Relaxed structures: amorphous Zn35Si30W20Ga15 oxide

A learned potential made each cell by melting and quenching, and DFT then relaxed it at 0 K.

A cell of the glass, with its volume free (Ga6O65Si11W7Zn13), relaxed in r2SCAN+rVV10:
102
Lattice="11.4348 0 0 0 11.4348 0 0 0 11.4348" pbc="T T T"
O 0.633 11.43 0.107
O 2.459 7.108 0.17
Ga 10.725 6.409 0.466
O 0.06 2.694 0.852
O 7.793 5.183 0.937
O 5.244 1.91 0.984
Zn 5.398 7.468 1.127
O 6.922 8.719 1.139
O 8.289 2.243 1.276
O 9.568 7.56 1.359
O 4.509 10.857 1.486
O 3.001 2.956 1.698
O 0.951 8.819 1.692
O 0.542 6.124 1.777
O 3.819 8.376 1.899
W 1.899 7.339 1.961
Zn 1.009 10.684 1.963
Si 5.305 0.784 2.094
Ga 7.872 3.875 2.142
W 8.434 8.743 2.059
O 9.197 10.379 2.072
O 3.29 5.469 2.353
Zn 8.648 0.73 2.513
Ga 0.152 2.378 2.713
O 6.076 3.806 2.722
Si 4.057 9.761 2.697
O 6.75 0.434 2.809
O 1.037 0.837 2.944
Si 2.583 4.043 2.852
O 5.64 6.567 2.854
O 1.073 3.82 3.306
O 2.638 10.269 3.291
O 4.508 1.032 3.494
O 9.954 1.885 3.511
W 5.07 5.018 3.532
O 8.867 4.231 3.612
O 8.024 8.246 3.707
O 2.084 7.402 3.76
O 5.252 9.772 3.797
Zn 2.669 0.83 3.955
O 3.621 3.888 4.125
Ga 5.893 0.05 4.545
Si 9.302 3.006 4.558
Zn 6.496 8.567 4.844
Zn 1.853 9.002 4.804
O 8.017 2.297 5.211
O 5.804 5.115 5.154
O 7.161 10.408 5.467
O 0.387 9.929 5.566
O 10.417 3.356 5.676
O 2.475 1.28 5.776
O 5.714 1.38 5.85
O 3.374 9.287 5.897
Zn 1.097 0.113 6.15
O 5.59 7.636 6.228
Si 7.091 1.995 6.524
O 3.398 6.605 6.61
Zn 3.907 1.991 6.722
Si 4.061 8.123 6.692
Ga 5.07 5.671 6.752
Zn 10.726 9.468 7.012
Si 7.691 10.605 7.02
O 11.183 1.061 7.152
O 7.85 0.775 7.314
O 4.083 4.063 7.277
W 11.095 2.855 7.371
O 6.846 3.278 7.439
O 1.043 3.993 7.434
O 8.951 9.714 7.363
Zn 2.442 5.189 7.618
O 6.364 10.256 7.944
O 0.631 8.62 8.234
O 4.216 8.581 8.264
O 9.806 3.308 8.398
O 4.715 1.707 8.457
O 5.681 5.613 8.511
Ga 5.388 3.468 8.567
Si 5.525 9.269 8.936
O 2.303 6.506 9.119
Zn 5.857 0.562 9.364
O 0.646 2.107 9.415
O 6.527 8.086 9.362
Si 6.328 6.525 9.699
W 1.417 8.012 9.707
O 7.82 5.985 9.937
O 5.079 10.276 10.101
O 8.007 3.392 10.409
O 5.169 3.484 10.439
O 2.236 9.451 10.37
O 11.376 7.585 10.631
O 7.123 0.814 10.683
O 9.633 1.28 10.695
Zn 3.453 5.781 10.655
O 2.683 4.025 10.759
O 3.077 1.2 10.863
W 11.409 1.525 10.928
Si 8.447 4.874 10.917
O 10.051 5.003 11.032
O 5.272 6.426 10.954
Zn 3.495 10.716 11.027
Si 8.136 1.934 11.08
W 3.781 2.738 11.397

A cell of the glass, with its volume free (Ga6O65Si11W7Zn13), relaxed in r2SCAN+rVV10:
102
Lattice="10.9539 0 0 0 10.9539 0 0 0 10.9539" pbc="T T T"
Zn 0.459 8.293 0.122
O 2.213 7.158 0.186
Zn 3.477 8.618 0.244
O 5.334 4.962 0.528
O 10.091 7.001 0.638
O 2.489 10.477 0.635
O 10.822 10.052 0.673
Ga 2.414 5.416 0.773
O 5.389 10.788 1.095
O 0.69 1.761 1.272
O 8.983 2.566 1.489
W 1.103 0.027 1.589
Zn 5.7 2.253 1.646
Ga 10.622 3.676 1.78
O 1.343 4.552 2.021
Si 5.165 5.273 2.155
O 3.563 5.578 2.247
Si 10.131 6.662 2.247
O 4.007 8.749 2.161
Si 5.274 9.73 2.322
O 9.647 5.158 2.526
O 6.085 6.473 2.56
O 7.013 1.337 2.656
O 0.73 6.947 2.737
O 6.729 9.144 2.724
O 9.78 0.363 2.929
O 5.551 3.826 2.857
O 9.135 7.741 3.047
O 2.61 0.915 3.084
W 8.682 1.778 3.109
O 0.975 9.723 3.053
Zn 2.538 8.513 3.428
Zn 9.993 9.423 3.45
O 10.696 2.88 3.588
Ga 7.283 7.425 3.551
W 1.855 5.507 3.746
O 4.949 10.712 3.652
Zn 1.554 2.302 3.985
Si 3.486 0.243 4.286
O 8.414 3.177 4.334
O 2.533 3.968 4.344
O 2.789 6.852 4.422
Zn 6.558 4.021 4.513
Zn 6.723 10.274 4.469
O 7.53 5.913 4.659
O 7.993 0.632 4.887
O 0.42 5.487 4.884
O 2.876 9.837 4.92
Ga 10.042 4.062 4.984
O 6.771 8.466 5.152
O 3.96 1.4 5.343
O 9.995 9.945 5.342
O 1.185 1.006 5.477
Zn 1.041 9.872 5.596
Si 9.011 0.068 6.022
Si 7.777 5.494 6.234
O 4.901 6.825 6.177
O 0.294 3.295 6.334
O 6.814 4.217 6.404
O 9.37 5.18 6.383
Si 6.222 7.755 6.498
O 9.767 1.252 6.807
Zn 0.229 6.217 6.82
O 0.48 8.193 6.766
Si 3.898 1.431 6.971
W 0.653 1.726 7.108
O 7.37 6.808 7.154
O 8.025 10.383 7.17
O 2.38 5.931 7.341
Si 3.727 6.78 7.308
O 3.974 10.854 7.422
O 2.517 2.061 7.516
O 3.254 8.348 7.508
O 5.198 2.167 7.588
O 5.788 8.917 7.557
O 0.771 10.662 7.696
Si 4.309 9.435 8.029
Si 0.368 9.128 8.085
O 4.579 6.507 8.715
O 9.748 9.1 8.672
O 0.019 5.665 8.787
O 0.28 2.385 8.894
W 8.353 10.261 9.017
W 6.221 2.609 9.106
O 5.742 4.328 9.088
O 6.662 0.511 9.156
O 7.969 2.861 9.185
Zn 1.822 6.601 9.185
O 1.196 8.51 9.311
Ga 0.741 4.055 9.499
O 4.326 9.578 9.65
O 9.264 0.527 9.867
O 7.591 6.122 9.975
O 2.363 4.629 10.091
Zn 9.505 5.821 10.143
W 5.822 6.092 10.072
O 7.398 9.261 10.165
Zn 9.543 2.361 10.292
Ga 5.832 10.349 10.375
O 5.534 2.262 10.726
O 10.362 4.055 10.854
O 5.396 7.556 10.952

A cell of the glass, with its volume free (Ga4O64Si11W8Zn12), relaxed in r2SCAN+rVV10:
99
Lattice="11.4191 0 0 0 11.4191 0 0 0 11.4191" pbc="T T T"
O 3.581 1.74 0.113
O 2.683 4.9 0.115
O 0.325 6.048 0.097
O 8.87 1.894 0.175
Zn 0.359 10.542 0.754
O 10.339 8.229 0.912
W 0.586 7.506 1.039
O 5.61 2.964 1.051
O 7.704 8.181 1.186
O 8.672 10.648 1.169
O 11.044 0.801 1.426
W 9.282 0.923 1.522
Si 2.892 5.477 1.664
O 2.41 6.998 1.66
O 4.443 5.226 2.044
Si 5.18 3.795 2.383
O 0.46 9.416 2.465
O 1.978 4.519 2.641
O 9.225 5.306 2.769
O 0.144 6.67 2.763
O 8.762 2.019 2.958
Ga 7.714 8.503 2.975
O 6.598 4.206 3.069
Ga 8.425 3.749 3.344
O 4.155 3.055 3.386
Si 10.128 6.453 3.44
O 9.595 8.066 3.404
Zn 3.902 1.171 3.603
O 1.987 1.538 3.589
O 7.437 10.124 3.646
O 10.14 11.142 3.664
O 5.131 11.34 3.675
W 1.755 3.249 3.993
W 10.838 9.566 3.954
O 7.008 7.295 4.117
O 0.052 3.361 4.185
Zn 6.603 5.46 4.515
Si 6.269 10.746 4.631
O 10.286 6.193 5.017
O 8.085 4.068 5.152
O 0.715 9.637 5.166
Zn 8.915 0.129 5.369
O 7.101 0.399 5.547
O 9.518 9.484 5.547
O 5.582 9.552 5.531
O 2.386 3.585 5.716
Ga 6.384 7.983 5.76
O 5.906 6.199 6.122
O 10.568 0.574 6.296
O 2.177 0.891 6.54
O 2.899 7.096 6.482
Si 10.412 6.151 6.604
Zn 0.835 10.916 6.607
Si 8.359 3.89 6.722
Zn 2.283 5.287 6.778
Si 9.216 8.822 6.979
O 9.184 2.593 7.117
O 0.369 5.492 7.05
O 7.721 8.218 7.062
O 9.164 5.244 7.206
O 10.275 7.619 7.263
O 4.311 2.421 7.401
Si 10.443 1.653 7.489
W 2.547 2.312 7.57
O 0.389 2.512 7.623
O 6.937 3.823 7.553
Ga 6.168 5.553 7.804
W 3.476 7.72 8.053
O 5.214 8.1 8.091
O 9.276 9.925 8.149
O 4.365 5.587 8.25
O 2.799 9.336 8.29
Zn 5.957 2.358 8.43
O 2.243 4.083 8.416
Zn 0.213 4.243 8.54
O 0.413 10.405 8.465
O 10.086 0.901 8.893
Zn 6.986 8.181 8.964
O 7.176 6.241 9.123
Si 10.355 10.726 9.057
O 2.478 1.491 9.192
O 2.631 6.843 9.466
Zn 8.962 5.778 9.567
O 10.257 4.468 9.789
Zn 1.756 9.916 9.796
O 5.948 1.541 10.103
O 4.642 3.691 10.097
W 3.795 5.349 10.083
O 9.155 7.621 10.22
O 7.391 9.538 10.245
O 10.227 10.218 10.603
Si 2.127 1.495 10.831
O 4.935 6.314 10.882
Si 5.004 2.379 11.077
O 1.72 11.373 11.079
O 1.058 2.601 11.177
Zn 0.089 4.144 11.174
O 1.295 8.753 11.316
W 8.724 8.984 11.308

A cell of the glass, with its volume free (Ga6O65Si11W7Zn13), relaxed in r2SCAN+rVV10:
102
Lattice="11.3038 0 0 0 11.3038 0 0 0 11.3038" pbc="T T T"
O 6.832 4.162 0.016
O 1.396 6.956 0.168
O 10.476 1.093 0.281
O 4.739 2.091 0.336
Zn 2.826 2.366 0.32
Zn 5.704 0.499 0.465
O 7.588 0.416 0.658
O 1.853 0.763 0.741
O 9.733 5.522 0.655
W 10.968 6.845 0.84
O 0.274 3.315 1.044
Si 10.413 2.226 1.403
O 9.045 3.092 1.359
O 4.544 10.496 1.478
O 2.622 3.736 1.812
O 0.32 10.433 1.814
Si 1.089 4.2 2.127
O 0.637 5.718 2.059
O 10.524 8.087 2.117
O 6.702 8.976 2.105
O 4.187 7.499 2.258
Zn 7.688 10.843 2.287
W 5.008 9.106 2.508
Zn 2.108 11.269 2.475
Si 10.704 9.601 2.813
O 10.721 1.63 2.887
O 9.205 10.129 3.193
Ga 3.423 3.125 3.421
O 2.972 9.953 3.502
O 2.051 1.683 3.627
O 4.964 2.294 3.615
Ga 3.313 6.599 3.625
O 0.642 3.803 3.691
O 6.824 0.504 3.786
Si 0.522 2.166 3.965
O 1.644 7.147 4.014
O 3.445 4.814 4.096
O 5.173 9.307 4.354
O 11.252 9.647 4.367
Si 5.618 1.239 4.638
Zn 8.168 1.573 4.804
O 8.805 3.288 4.929
Si 3.818 10.141 4.881
Zn 0.726 5.793 5.08
Ga 9.446 9.792 5.117
O 4.402 0.293 5.201
O 4.153 6.866 5.342
O 8.938 8.082 5.321
Zn 1.383 8.615 5.281
O 11.269 1.698 5.37
O 9.906 5.606 5.505
O 8.814 0.066 5.827
O 6.432 1.777 5.952
Si 9.307 4.195 6.105
O 2.932 9.543 6.091
O 4.831 4 6.242
Si 9.886 7.134 6.197
O 0.145 7.439 6.216
O 1.958 4.888 6.267
W 3.69 5.363 6.262
Si 11.279 2.136 6.951
O 10.506 3.576 7.014
Zn 6.372 3.312 7.137
O 8.056 4.639 7.152
O 1.496 2.179 7.372
Si 9.115 0.036 7.462
O 9.606 9.799 7.496
O 10.339 1.074 7.737
O 9.279 6.93 7.717
O 5.613 9.133 7.851
Zn 3.703 9.775 7.883
O 3.868 5.887 7.974
O 3.97 0.343 8.26
Si 8.135 5.901 8.284
O 7.907 0.366 8.489
Zn 5.879 0.792 8.539
O 6.723 6.578 8.485
O 0.374 8.63 8.544
Ga 2.572 1.449 8.624
O 5.959 2.699 8.9
O 1.399 6.092 9.08
O 3.041 8.36 9.091
Ga 9.892 8.936 9.133
Zn 2.696 4.728 9.36
O 1.261 0.4 9.537
Zn 5.142 6.279 9.51
W 6.337 9.026 9.478
O 8.742 5.293 9.654
W 1.467 7.786 9.666
O 8.112 8.778 9.668
O 2.792 2.867 9.754
O 8.841 2.677 10.077
O 5.892 10.66 10.083
O 10.233 10.43 10.28
Zn 8.7 0.57 10.427
Ga 5.221 3.375 10.441
O 4.293 4.943 10.496
O 10.509 7.662 10.581
O 5.444 7.935 10.552
O 1.356 9.414 10.931
W 0.583 11.033 11.034
W 8.563 4.071 11.082

A cell of the glass, with its volume free (Ga6O65Si11W7Zn13), relaxed in r2SCAN+rVV10:
102
Lattice="11.1185 0 0 0 11.1185 0 0 0 11.1185" pbc="T T T"
O 6.063 7.417 0.042
O 6.415 4.212 0.298
O 9.838 10.568 0.35
O 1.393 0.731 0.354
Zn 4.656 3.507 0.377
O 9.985 3.047 0.593
W 0.501 10.384 0.728
O 7.379 10.514 0.655
O 1.272 4.035 0.891
Ga 6.245 5.883 0.948
Zn 5.679 0.424 1.004
Si 9.201 6.504 1.172
Zn 3.007 1.606 1.326
Si 10.929 3.954 1.59
O 10.326 5.456 1.642
O 9.484 7.956 1.813
O 4.702 5.783 1.851
O 4.45 10.311 1.979
O 3.68 3.406 2.103
O 7.801 6.047 2.085
Zn 8.149 9.429 2.111
O 6.418 1.755 2.316
O 0.614 10.18 2.466
Si 3.814 4.847 2.796
O 6.476 8.767 2.894
O 10.986 3.272 3.017
O 2.412 5.74 2.984
O 2.37 1.212 3.057
W 4.881 9.318 3.419
O 0.599 7.715 3.459
Si 7.86 5.707 3.731
O 7.732 4.065 3.75
O 4.265 7.5 3.839
O 2.735 9.248 3.785
O 9.129 9.664 3.775
Ga 1.087 2.289 3.875
W 7.004 2.363 3.86
Ga 9.953 8.063 3.862
Ga 1.778 10.824 3.941
W 2.275 7.327 3.95
O 9.303 6.286 4.232
O 8.311 1.309 4.319
O 4.406 4.763 4.316
O 6.768 6.37 4.62
O 0.351 0.725 4.661
O 5.223 10.47 4.699
Zn 9.712 0.017 4.853
O 5.656 2.265 5.026
O 2.065 3.248 5.131
Ga 5.108 6.241 5.33
O 2.139 6.872 5.593
O 2.686 11.11 5.69
Zn 4.021 3.452 5.817
O 10.783 4.134 5.946
O 10.482 8.074 5.894
Zn 10.008 5.851 6.006
Zn 5.338 0.635 6.357
Si 1.105 3.673 6.41
O 4.953 7.746 6.361
O 7.212 9.236 6.645
O 5.009 4.948 6.741
O 9.525 10.476 6.734
O 7.188 0.793 6.867
O 3.766 1.857 7.124
W 2.128 0.741 7.201
O 0.993 2.152 7.185
Si 5.759 8.792 7.23
Si 7.967 10.575 7.179
O 1.973 4.6 7.37
W 10.912 8.928 7.472
O 4.874 10.152 7.528
O 0.843 10.494 7.485
O 10.088 6.223 7.89
Zn 0.897 5.942 8.098
O 1.22 7.955 8.125
Si 5.613 4.974 8.246
O 7.156 5.48 8.295
O 6.105 8.231 8.719
O 5.558 3.432 8.789
O 9.86 8.829 8.825
O 2.759 0.404 8.915
O 7.927 10.458 8.892
Ga 8.801 5.705 9.054
Zn 3.812 9.979 9.1
Zn 4.024 2.215 9.173
O 4.769 5.983 9.247
O 9.007 3.816 9.38
O 0.485 3.381 9.631
O 9.78 1.33 9.761
Si 5.218 7.451 9.807
Zn 7.17 3.405 9.864
O 1.448 5.8 10.027
Zn 2.046 7.588 10.006
O 3.823 8.334 9.985
Si 10.138 2.899 10.096
O 3.105 3.619 10.206
W 8.374 0.197 10.387
O 7.269 1.556 10.443
Si 1.652 4.239 10.434
O 8.793 6.387 10.761
O 1.224 8.998 11.02
O 4.439 1.476 11.111
